Relaxed structures from a DFT study of Al(N(CH3)2)3I adsorbed on Al-terminated Al3Ta(110)

They can include metastable forms and reference structures, such as a clean host or a free molecule. Learned potentials proposed many of the starting structures, and made any amorphous part.

A slab (Al89C6H18IN3Ta24), relaxed in rev-vdW-DF2 with the first 64 atoms held:
141
Lattice="13.8361 0 0 -3.2695 13.4442 0 0 0 27.5" pbc="T T F"
Al 2.39 0.84 6
Al 9.308 0.84 6
Al 0.252 2.521 6
Al 7.17 2.521 6
Al 5.032 4.201 6
Al 11.95 4.201 6
Al 2.893 5.882 6
Al 9.811 5.882 6
Al 0.755 7.562 6
Al 7.673 7.562 6
Al -1.383 9.243 6
Al 5.535 9.243 6
Al 3.397 10.923 6
Al 10.315 10.923 6
Al 1.259 12.604 6
Al 8.177 12.604 6
Al 0 0 7.36
Ta 6.918 0 7.36
Al 4.78 1.681 7.36
Ta 11.698 1.681 7.36
Ta 2.642 3.361 7.36
Al 9.56 3.361 7.36
Al 0.503 5.042 7.36
Ta 7.421 5.042 7.36
Ta -1.635 6.722 7.36
Al 5.283 6.722 7.36
Ta 3.145 8.403 7.36
Al 10.063 8.403 7.36
Al 1.007 10.083 7.36
Ta 7.925 10.083 7.36
Ta -1.131 11.764 7.36
Al 5.787 11.764 7.36
Al 2.39 0.84 8.72
Al 9.308 0.84 8.72
Al 0.252 2.521 8.72
Al 7.17 2.521 8.72
Al 5.032 4.201 8.72
Al 11.95 4.201 8.72
Al 2.893 5.882 8.72
Al 9.811 5.882 8.72
Al 0.755 7.562 8.72
Al 7.673 7.562 8.72
Al -1.383 9.243 8.72
Al 5.535 9.243 8.72
Al 3.397 10.923 8.72
Al 10.315 10.923 8.72
Al 1.259 12.604 8.72
Al 8.177 12.604 8.72
Ta 0 0 10.079
Al 6.918 0 10.079
Ta 4.78 1.681 10.079
Al 11.698 1.681 10.079
Al 2.642 3.361 10.079
Ta 9.56 3.361 10.079
Ta 0.503 5.042 10.079
Al 7.421 5.042 10.079
Al -1.635 6.722 10.079
Ta 5.283 6.722 10.079
Al 3.145 8.403 10.079
Ta 10.063 8.403 10.079
Ta 1.007 10.083 10.079
Al 7.925 10.083 10.079
Al -1.131 11.764 10.079
Ta 5.787 11.764 10.079
Al 2.388 0.832 11.363
Al 9.302 0.836 11.416
Al 0.251 2.518 11.405
Al 7.163 2.513 11.419
Al 5.035 4.194 11.415
Al 11.95 4.203 11.411
Al 2.896 5.879 11.409
Al 9.816 5.897 11.414
Al 0.754 7.563 11.362
Al 7.685 7.574 11.42
Al -1.38 9.247 11.438
Al 5.54 9.247 11.414
Al 3.396 10.929 11.404
Al 8.171 12.599 11.394
Al 10.315 10.925 11.466
Al 1.255 12.598 11.483
Ta 11.684 1.687 12.779
Ta 2.645 3.35 12.785
Ta 7.427 5.044 12.796
Ta -1.612 6.73 12.783
Ta 3.16 8.395 12.775
Ta 7.935 10.104 12.815
Ta -1.145 11.761 12.759
Ta 3.633 13.428 12.821
Al 10.534 13.433 12.933
Al 9.558 3.368 13.007
Al 0.503 5.013 12.982
Al 5.296 6.722 13.005
Al 1.008 10.08 12.969
Al 5.775 11.76 12.995
Al 4.754 1.619 13.074
Al 10.137 8.498 13.112
Al 2.335 0.831 13.929
Al 0.8 7.502 13.937
Al 0.23 2.527 14.034
Al 5.036 4.192 14.046
Al 11.949 4.218 14.047
Al 2.915 5.865 14.041
Al 9.827 5.901 14.039
Al 3.389 10.925 14.023
Al 8.148 12.614 14.004
Al 9.288 0.845 14.051
Al 7.163 2.518 14.056
Al 7.694 7.574 14.054
Al 5.547 9.243 14.051
Al -1.286 9.241 14.181
Al 10.424 11.069 14.277
Al 1.083 12.484 14.312
H 0.646 0.163 15.904
H 1.151 9.232 16.125
N -0.985 9.237 16.208
N 10.744 11.552 16.268
N 0.545 12.256 16.322
H 2.684 0.646 16.409
H 10.851 8.495 16.351
H 9.525 13.31 16.364
H 0.407 7.647 16.465
H -1.722 7.292 16.605
H 2.1 10.812 16.65
Al -1.164 11.134 16.575
C 10.567 13 16.557
H 4.432 0.829 16.693
C 0.333 8.735 16.662
C -2.005 8.338 16.815
C 3.563 0.175 16.881
H 9.647 9.802 16.872
H 8.737 11.316 16.903
H 2.546 12.492 17.004
C 9.723 10.866 17.115
C 1.731 11.751 17.08
H -3.032 13.217 17.614
H 0.461 8.884 17.749
H 11.761 8.489 17.905
H 3.378 0.126 17.966
H 1.491 11.592 18.143
H 9.948 10.982 18.186
I -1.168 11.178 19.22

A slab (Al89C6H18IN3Ta24), relaxed in rev-vdW-DF2 with the first 64 atoms held:
141
Lattice="13.8361 0 0 -3.2695 13.4442 0 0 0 27.5" pbc="T T F"
Al 2.39 0.84 6
Al 9.308 0.84 6
Al 0.252 2.521 6
Al 7.17 2.521 6
Al 5.032 4.201 6
Al 11.95 4.201 6
Al 2.893 5.882 6
Al 9.811 5.882 6
Al 0.755 7.562 6
Al 7.673 7.562 6
Al -1.383 9.243 6
Al 5.535 9.243 6
Al 3.397 10.923 6
Al 10.315 10.923 6
Al 1.259 12.604 6
Al 8.177 12.604 6
Al 0 0 7.36
Ta 6.918 0 7.36
Al 4.78 1.681 7.36
Ta 11.698 1.681 7.36
Ta 2.642 3.361 7.36
Al 9.56 3.361 7.36
Al 0.503 5.042 7.36
Ta 7.421 5.042 7.36
Ta -1.635 6.722 7.36
Al 5.283 6.722 7.36
Ta 3.145 8.403 7.36
Al 10.063 8.403 7.36
Al 1.007 10.083 7.36
Ta 7.925 10.083 7.36
Ta -1.131 11.764 7.36
Al 5.787 11.764 7.36
Al 2.39 0.84 8.72
Al 9.308 0.84 8.72
Al 0.252 2.521 8.72
Al 7.17 2.521 8.72
Al 5.032 4.201 8.72
Al 11.95 4.201 8.72
Al 2.893 5.882 8.72
Al 9.811 5.882 8.72
Al 0.755 7.562 8.72
Al 7.673 7.562 8.72
Al -1.383 9.243 8.72
Al 5.535 9.243 8.72
Al 3.397 10.923 8.72
Al 10.315 10.923 8.72
Al 1.259 12.604 8.72
Al 8.177 12.604 8.72
Ta 0 0 10.079
Al 6.918 0 10.079
Ta 4.78 1.681 10.079
Al 11.698 1.681 10.079
Al 2.642 3.361 10.079
Ta 9.56 3.361 10.079
Ta 0.503 5.042 10.079
Al 7.421 5.042 10.079
Al -1.635 6.722 10.079
Ta 5.283 6.722 10.079
Al 3.145 8.403 10.079
Ta 10.063 8.403 10.079
Ta 1.007 10.083 10.079
Al 7.925 10.083 10.079
Al -1.131 11.764 10.079
Ta 5.787 11.764 10.079
Al 2.391 0.842 11.412
Al 9.311 0.844 11.413
Al 0.254 2.531 11.408
Al 7.17 2.52 11.411
Al 5.029 4.201 11.378
Al 11.959 4.206 11.408
Al 9.813 5.883 11.412
Al 7.668 7.561 11.414
Al -1.383 9.24 11.378
Al 5.528 9.235 11.414
Al 3.39 10.915 11.414
Al 10.314 10.924 11.411
Al 1.259 12.599 11.414
Al 8.18 12.607 11.412
Al 2.893 5.886 11.461
Al 0.759 7.563 11.461
Ta 11.713 1.7 12.799
Ta 2.658 3.361 12.774
Ta 7.425 5.039 12.787
Ta -1.639 6.738 12.774
Ta 3.131 8.384 12.802
Ta 7.918 10.087 12.792
Ta -1.135 11.766 12.787
Ta 3.653 13.439 12.792
Al 0.007 0.011 13.008
Al 4.78 1.659 12.987
Al 9.569 3.371 13.008
Al 0.552 5.103 13.048
Al 5.256 6.7 13.016
Al 10.042 8.398 12.987
Al 0.992 10.051 13.016
Al 5.789 11.766 13.002
Al 9.322 0.847 14.05
Al 2.398 0.854 14.048
Al 0.279 2.544 14.049
Al 7.184 2.509 14.045
Al 5.05 4.159 13.967
Al 11.965 4.233 14.048
Al 9.822 5.893 14.047
Al 7.667 7.56 14.05
Al 5.521 9.237 14.04
Al -1.428 9.251 13.967
Al 3.395 10.909 14.04
Al 10.3 10.934 14.045
Al 1.258 12.597 14.05
Al 8.18 12.619 14.05
Al 2.916 5.857 14.274
Al 0.725 7.578 14.274
H 5.121 6.391 16.244
H 0.715 9.847 16.24
N 3.081 5.765 16.336
N 0.594 7.717 16.336
H 2.8 3.643 16.409
H -1.401 6.939 16.406
H 3.958 7.718 16.442
H 2.281 9.035 16.443
H 4.5 4.174 16.521
H -1.29 8.715 16.52
C 4.181 6.685 16.745
C 1.224 9.005 16.744
C 3.462 4.411 16.828
C -0.812 7.764 16.826
I -0.181 4.17 17.009
Al 1.433 6.226 17.254
H 4.343 6.64 17.834
H 1.14 9.154 17.832
H 3.426 4.378 17.932
H -0.837 7.719 17.931
H 2.975 8.199 18.794
N 1.672 6.531 19.026
C 2.499 7.594 19.576
H 0.446 4.954 19.732
C 1.076 5.768 20.111
H 3.308 7.189 20.22
H 1.905 8.284 20.212
H 1.853 5.319 20.764
H 0.445 6.411 20.759

A slab (Al89C6H18IN3Ta24), relaxed in rev-vdW-DF2 with the first 64 atoms held:
141
Lattice="13.8361 0 0 -3.2695 13.4442 0 0 0 27.5" pbc="T T F"
Al 2.39 0.84 6
Al 9.308 0.84 6
Al 0.252 2.521 6
Al 7.17 2.521 6
Al 5.032 4.201 6
Al 11.95 4.201 6
Al 2.893 5.882 6
Al 9.811 5.882 6
Al 0.755 7.562 6
Al 7.673 7.562 6
Al -1.383 9.243 6
Al 5.535 9.243 6
Al 3.397 10.923 6
Al 10.315 10.923 6
Al 1.259 12.604 6
Al 8.177 12.604 6
Al 0 0 7.36
Ta 6.918 0 7.36
Al 4.78 1.681 7.36
Ta 11.698 1.681 7.36
Ta 2.642 3.361 7.36
Al 9.56 3.361 7.36
Al 0.503 5.042 7.36
Ta 7.421 5.042 7.36
Ta -1.635 6.722 7.36
Al 5.283 6.722 7.36
Ta 3.145 8.403 7.36
Al 10.063 8.403 7.36
Al 1.007 10.083 7.36
Ta 7.925 10.083 7.36
Ta -1.131 11.764 7.36
Al 5.787 11.764 7.36
Al 2.39 0.84 8.72
Al 9.308 0.84 8.72
Al 0.252 2.521 8.72
Al 7.17 2.521 8.72
Al 5.032 4.201 8.72
Al 11.95 4.201 8.72
Al 2.893 5.882 8.72
Al 9.811 5.882 8.72
Al 0.755 7.562 8.72
Al 7.673 7.562 8.72
Al -1.383 9.243 8.72
Al 5.535 9.243 8.72
Al 3.397 10.923 8.72
Al 10.315 10.923 8.72
Al 1.259 12.604 8.72
Al 8.177 12.604 8.72
Ta 0 0 10.079
Al 6.918 0 10.079
Ta 4.78 1.681 10.079
Al 11.698 1.681 10.079
Al 2.642 3.361 10.079
Ta 9.56 3.361 10.079
Ta 0.503 5.042 10.079
Al 7.421 5.042 10.079
Al -1.635 6.722 10.079
Ta 5.283 6.722 10.079
Al 3.145 8.403 10.079
Ta 10.063 8.403 10.079
Ta 1.007 10.083 10.079
Al 7.925 10.083 10.079
Al -1.131 11.764 10.079
Ta 5.787 11.764 10.079
Al 2.4 0.845 11.408
Al 9.305 0.84 11.378
Al 0.253 2.522 11.413
Al 11.944 4.2 11.413
Al 2.894 5.879 11.378
Al 9.805 5.874 11.414
Al 0.754 7.563 11.411
Al 7.667 7.554 11.414
Al -1.38 9.246 11.413
Al 5.535 9.237 11.414
Al 3.398 10.925 11.412
Al 10.318 10.927 11.413
Al 1.261 12.615 11.408
Al 8.177 12.603 11.411
Al 7.17 2.524 11.461
Al 5.035 4.202 11.461
Ta 6.935 0 12.774
Ta 11.702 1.678 12.787
Ta 2.638 3.377 12.774
Ta 7.407 5.023 12.802
Ta 12.195 6.726 12.792
Ta 3.142 8.405 12.787
Ta 7.93 10.078 12.792
Ta -1.116 11.783 12.799
Al 0.01 0.01 13.008
Al 4.829 1.743 13.049
Al 9.533 3.339 13.016
Al 0.483 5.037 12.987
Al 5.268 6.69 13.016
Al 10.065 8.405 13.003
Al 1.014 10.095 13.008
Al 5.787 11.742 12.987
Al 9.328 0.798 13.966
Al 2.406 0.872 14.048
Al 0.263 2.532 14.048
Al 11.944 4.199 14.05
Al 2.849 5.89 13.967
Al 9.798 5.876 14.04
Al 7.671 7.548 14.04
Al 0.741 7.573 14.045
Al 5.534 9.236 14.05
Al -1.379 9.257 14.05
Al 3.405 10.937 14.048
Al 10.329 10.93 14.05
Al 1.286 12.627 14.049
Al 8.191 12.592 14.045
Al 7.194 2.496 14.274
Al 5.003 4.218 14.275
H 9.403 3.029 16.242
H 4.997 6.487 16.241
N 7.363 2.404 16.334
N 4.876 4.357 16.338
H 7.082 0.281 16.409
H 2.881 3.579 16.412
H 8.24 4.357 16.437
H 6.563 5.675 16.441
H 8.782 0.813 16.519
H 2.993 5.356 16.523
C 8.463 3.325 16.742
C 5.507 5.645 16.744
C 7.744 1.05 16.826
C 3.47 4.405 16.83
I 4.101 0.81 17.008
Al 5.716 2.865 17.254
H 8.624 3.282 17.831
H 5.425 5.795 17.833
H 7.708 1.018 17.931
H 3.447 4.361 17.935
H 7.256 4.844 18.795
N 5.964 3.167 19.026
C 6.789 4.231 19.577
H 4.755 1.576 19.73
C 5.385 2.39 20.11
H 7.606 3.826 20.21
H 6.197 4.913 20.223
H 6.172 1.939 20.749
H 4.759 3.023 20.772

A slab (Al89C6H18IN3Ta24), relaxed in rev-vdW-DF2 with the first 64 atoms held:
141
Lattice="13.8361 0 0 -3.2695 13.4442 0 0 0 27.5" pbc="T T F"
Al 2.39 0.84 6
Al 9.308 0.84 6
Al 0.252 2.521 6
Al 7.17 2.521 6
Al 5.032 4.201 6
Al 11.95 4.201 6
Al 2.893 5.882 6
Al 9.811 5.882 6
Al 0.755 7.562 6
Al 7.673 7.562 6
Al -1.383 9.243 6
Al 5.535 9.243 6
Al 3.397 10.923 6
Al 10.315 10.923 6
Al 1.259 12.604 6
Al 8.177 12.604 6
Al 0 0 7.36
Ta 6.918 0 7.36
Al 4.78 1.681 7.36
Ta 11.698 1.681 7.36
Ta 2.642 3.361 7.36
Al 9.56 3.361 7.36
Al 0.503 5.042 7.36
Ta 7.421 5.042 7.36
Ta -1.635 6.722 7.36
Al 5.283 6.722 7.36
Ta 3.145 8.403 7.36
Al 10.063 8.403 7.36
Al 1.007 10.083 7.36
Ta 7.925 10.083 7.36
Ta -1.131 11.764 7.36
Al 5.787 11.764 7.36
Al 2.39 0.84 8.72
Al 9.308 0.84 8.72
Al 0.252 2.521 8.72
Al 7.17 2.521 8.72
Al 5.032 4.201 8.72
Al 11.95 4.201 8.72
Al 2.893 5.882 8.72
Al 9.811 5.882 8.72
Al 0.755 7.562 8.72
Al 7.673 7.562 8.72
Al -1.383 9.243 8.72
Al 5.535 9.243 8.72
Al 3.397 10.923 8.72
Al 10.315 10.923 8.72
Al 1.259 12.604 8.72
Al 8.177 12.604 8.72
Ta 0 0 10.079
Al 6.918 0 10.079
Ta 4.78 1.681 10.079
Al 11.698 1.681 10.079
Al 2.642 3.361 10.079
Ta 9.56 3.361 10.079
Ta 0.503 5.042 10.079
Al 7.421 5.042 10.079
Al -1.635 6.722 10.079
Ta 5.283 6.722 10.079
Al 3.145 8.403 10.079
Ta 10.063 8.403 10.079
Ta 1.007 10.083 10.079
Al 7.925 10.083 10.079
Al -1.131 11.764 10.079
Ta 5.787 11.764 10.079
Al 2.388 0.835 11.384
Al 9.304 0.835 11.424
Al 0.249 2.517 11.412
Al 7.166 2.515 11.394
Al 5.031 4.198 11.41
Al 11.946 4.198 11.414
Al 2.894 5.883 11.41
Al 9.813 5.879 11.414
Al 0.76 7.575 11.406
Al 7.673 7.561 11.411
Al 5.531 9.243 11.379
Al -1.372 9.253 11.417
Al 10.317 10.927 11.413
Al 8.172 12.604 11.412
Al 3.399 10.928 11.458
Al 1.261 12.606 11.466
Ta 6.912 0 12.758
Ta 11.686 1.672 12.803
Ta 2.633 3.363 12.781
Ta 7.422 5.036 12.791
Ta -1.632 6.725 12.793
Ta 3.162 8.405 12.781
Ta 7.931 10.079 12.783
Ta -1.126 11.783 12.802
Al 4.763 1.661 12.975
Al 9.546 3.338 13.03
Al 0.501 5.043 12.999
Al 5.281 6.7 12.989
Al 10.072 8.405 13.003
Al 5.769 11.753 13.014
Al 10.548 13.437 12.991
Al 1.079 10.173 13.09
Al 2.354 0.847 13.98
Al 0.236 2.525 14.047
Al 7.146 2.501 14.004
Al 5.021 4.197 14.046
Al 2.891 5.891 14.043
Al 9.814 5.88 14.049
Al 0.76 7.573 14.022
Al 7.685 7.553 14.045
Al 5.556 9.205 13.967
Al -1.365 9.255 14.047
Al 8.173 12.597 14.046
Al 9.263 0.807 14.111
Al 11.945 4.201 14.051
Al 10.327 10.923 14.05
Al 3.456 10.937 14.262
Al 1.326 12.698 14.288
H 3.551 1.415 16.244
H 5.325 1.588 16.194
H 2.835 8.696 16.197
H 1.517 9.875 16.189
N 3.475 10.721 16.358
N 1.366 13.013 16.351
H 5.039 9.271 16.474
C 2.488 9.641 16.648
H 5.587 10.977 16.578
H -0.739 12.784 16.625
C 4.501 1.021 16.651
H 0.171 11.272 16.744
C 4.796 10.275 16.875
I 8.377 0.578 17.015
C 0.2 12.339 16.998
Al 3.002 12.379 17.204
H 4.491 1.201 17.739
H 2.346 9.486 17.728
H 4.793 10.194 17.976
H 0.245 12.449 18.095
N 2.821 12.312 19.008
H 6.114 0.987 19.167
H 2.984 10.223 19.357
C 5.999 0.09 19.793
C 2.82 11.165 19.894
H 5.028 0.17 20.327
H 1.861 11.067 20.447
H 6.796 0.134 20.563
H 3.621 11.248 20.657
